Relaxed structures: In0.75Ga0.25As/In0.125Al0.875As0.6875Sb0.3125 on AlAs0.25Sb0.75(001)

Each layer is strained to the substrate's lattice, and an alloy is one quasirandom cell.

Bulk In0.125Al0.875As0.6875Sb0.3125, strained in its (001) plane (14 Al, 11 As, 2 In and 5 Sb atoms), relaxed in r2SCAN+rVV10:
32
Lattice="8.5419 0 0 0 8.5419 0 0 0 11.3737" pbc="T T T"
Al 4.269 0.011 0.759
In 8.533 0.116 0.837
Al 4.257 4.264 0.773
Al 0.005 4.167 0.869
As 6.369 4.265 2.137
As 2.26 0.005 2.234
As 2.167 4.251 2.156
As 6.274 8.539 2.213
Al 6.28 2.145 3.466
Al 2.266 2.158 3.491
Al 2.162 6.369 3.538
Al 6.378 6.388 3.514
Sb 8.54 2.139 4.871
As 4.28 2.164 4.895
As 4.288 6.375 4.903
As 8.523 6.375 4.865
Al 4.265 0.018 6.181
Al 4.355 4.248 6.265
Al 0.017 8.426 6.28
Al 8.451 4.355 6.356
Sb 6.381 0.091 7.748
As 6.365 4.177 7.713
Sb 2.175 0.007 7.821
Sb 2.175 4.279 7.786
In 6.274 6.309 9.247
Al 6.384 2.254 9.305
Al 2.288 6.395 9.343
Al 2.151 2.169 9.391
As 8.521 2.264 10.668
Sb 0.067 6.313 10.744
As 4.285 2.157 10.751
As 4.205 6.396 10.861

A superlattice of the two layers (21 Al, 42 As, 5 Ga, 22 In and 6 Sb atoms), relaxed in r2SCAN:
96
Lattice="8.5419 0 0 0 8.5419 0 0 0 34.8023" pbc="T T T"
Ga 4.265 4.306 0.637
In 4.266 8.51 0.598
In 0.003 4.37 0.7
In 0.001 8.434 0.707
As 2.261 4.313 2.11
As 6.277 4.305 2.091
As 2.175 8.499 2.186
As 6.364 8.507 2.171
In 2.198 2.152 3.638
In 6.339 2.152 3.633
In 2.224 6.388 3.75
In 6.321 6.386 3.708
As 8.537 2.146 5.072
As 8.523 6.398 5.143
As 4.271 2.136 5.286
As 4.298 6.405 5.392
In 8.512 0.028 6.636
In 8.513 4.244 6.635
Ga 4.284 0.035 6.678
Ga 4.284 4.236 6.674
As 2.229 0.006 8.047
As 2.222 4.263 8.025
As 6.295 0.104 8.135
As 6.307 4.172 8.113
In 2.181 2.148 9.571
Ga 6.338 2.155 9.565
In 2.193 6.392 9.564
In 6.349 6.396 9.564
As 8.431 2.132 10.918
As 8.541 6.412 11.015
As 4.363 2.218 11.083
As 4.273 6.32 11.173
In 8.515 0.031 12.517
Ga 4.294 4.248 12.526
In 8.517 4.242 12.502
In 4.292 0.022 12.578
As 2.238 4.236 13.916
As 6.303 4.258 13.971
As 2.117 0.023 14.054
As 6.423 0.006 14.107
In 2.163 6.358 15.498
In 2.178 2.175 15.565
In 6.368 2.174 15.589
In 6.385 6.361 15.556
As 0.019 6.283 17.035
As 0.01 2.258 17.068
As 4.258 6.401 17.11
As 4.264 2.131 17.193
In 0.018 8.531 18.448
Al 0.008 4.281 18.472
Al 4.271 4.301 18.451
Al 4.263 8.501 18.461
As 2.156 4.301 19.795
As 6.396 4.297 19.79
As 2.248 8.505 19.907
As 6.306 8.508 19.861
Al 6.311 2.145 21.088
Al 2.249 2.168 21.103
Al 2.165 6.364 21.233
Al 6.388 6.388 21.197
Sb 0.007 2.142 22.525
As 4.284 2.166 22.503
As 4.296 6.374 22.58
As 8.527 6.372 22.551
Al 4.268 0.031 23.829
Al 4.359 4.236 23.919
Al 0.023 8.432 23.944
Al 8.455 4.348 24.026
Sb 6.382 0.098 25.402
As 6.367 4.172 25.376
Sb 2.183 0.011 25.481
Sb 2.181 4.274 25.454
In 6.278 6.314 26.906
Al 6.388 2.252 26.968
Al 2.29 6.399 27.009
Al 2.153 2.165 27.059
As 8.521 2.253 28.338
As 4.291 2.157 28.409
Sb 0.068 6.32 28.422
As 4.209 6.398 28.524
Al 4.276 0.018 29.796
Al 4.257 4.259 29.806
In 8.523 0.12 29.912
Al 0.006 4.158 29.906
As 2.169 4.239 31.191
As 6.367 4.257 31.171
As 2.283 0.021 31.276
As 6.247 0.009 31.294
Al 2.169 6.372 32.55
Al 2.292 2.161 32.561
Al 6.246 2.171 32.55
Al 6.367 6.368 32.561
As 0.001 6.405 33.822
Sb 8.539 2.127 33.88
As 4.265 6.29 33.929
As 4.27 2.251 34.024
